Relaxed surfaces of RbTe2Ac6P5 (R-3m)

Miller indices refer to the conventional cell with roughly a = 4.5 Å, c = 81.2 Å. A slab's termination, or an adsorbate's site, needn't be the most stable one. Unless it was free, the lattice is the bulk crystal's, which may come from another functional.

A (0001) slab (6 Ac, 5 P, 1 Rb and 2 Te atoms), relaxed in r2SCAN with the first 9 atoms held:
14
Lattice="4.5393 0 0 -2.2696 3.9311 0 0 0 40.4041" pbc="T T F"
Ac 0 0 13.547
P 2.27 1.31 15.344
Ac 0 2.621 17.141
P 0 0 18.938
Ac 2.27 1.31 20.735
P 0 2.621 22.532
Ac 0 0 24.329
P 2.27 1.31 26.129
Ac 0 2.621 27.933
Te 0 0 7.976
Ac 2.27 1.31 9.918
P 0 2.621 11.805
Te 0 0 30.016
Rb 2.27 1.31 32.331

A (0 1 -1 14) slab (24 Ac, 20 P, 4 Rb and 8 Te atoms), relaxed in r2SCAN with the first 28 atoms held:
56
Lattice="4.5393 0 0 0 32.6693 0 0 0 26.3994" pbc="T T F"
Ac 2.27 16.419 11.203
Te 0 18.804 11.238
Ac 2.27 11.965 11.348
P 0 14.19 11.274
P 0 9.743 11.423
Ac 2.27 7.52 11.498
Ac 2.27 3.075 11.649
P 0 5.297 11.573
Rb 2.27 21.632 11.573
P 0 0.852 11.724
Ac 2.27 31.298 11.799
Te 0 24.459 11.909
Ac 2.27 26.845 11.944
P 0 29.073 11.872
P 2.27 11.983 14.527
Ac 0 14.211 14.456
Te 2.27 16.597 14.491
Ac 0 9.758 14.601
P 2.27 7.535 14.676
P 2.27 3.09 14.826
Ac 0 5.312 14.751
Rb 0 19.424 14.826
Ac 0 0.867 14.901
P 2.27 31.313 14.976
P 2.27 26.866 15.125
Ac 0 29.091 15.052
Te 2.27 22.252 15.161
Ac 0 24.637 15.197
Te 2.27 20.919 7.682
Ac 0 18.612 8.003
P 2.27 16.302 8.144
Rb 0 23.849 8.103
Ac 0 14.126 8.216
P 2.27 11.865 8.291
P 2.27 7.44 8.433
Ac 0 9.675 8.371
Ac 0 5.249 8.523
Te 2.27 26.823 8.529
P 2.27 3.032 8.579
Ac 0 0.856 8.672
P 2.27 31.326 8.724
Ac 0 29.19 8.783
Ac 2.27 11.866 17.616
Ac 2.27 7.531 17.727
P 0 9.731 17.675
P 0 5.355 17.82
Ac 2.27 3.138 17.876
Te 0 14.234 17.871
P 0 0.946 17.966
Ac 2.27 31.381 18.029
P 0 29.191 18.108
Ac 2.27 26.93 18.183
Rb 2.27 17.207 18.297
P 0 24.754 18.255
Ac 2.27 22.444 18.397
Te 0 20.137 18.717
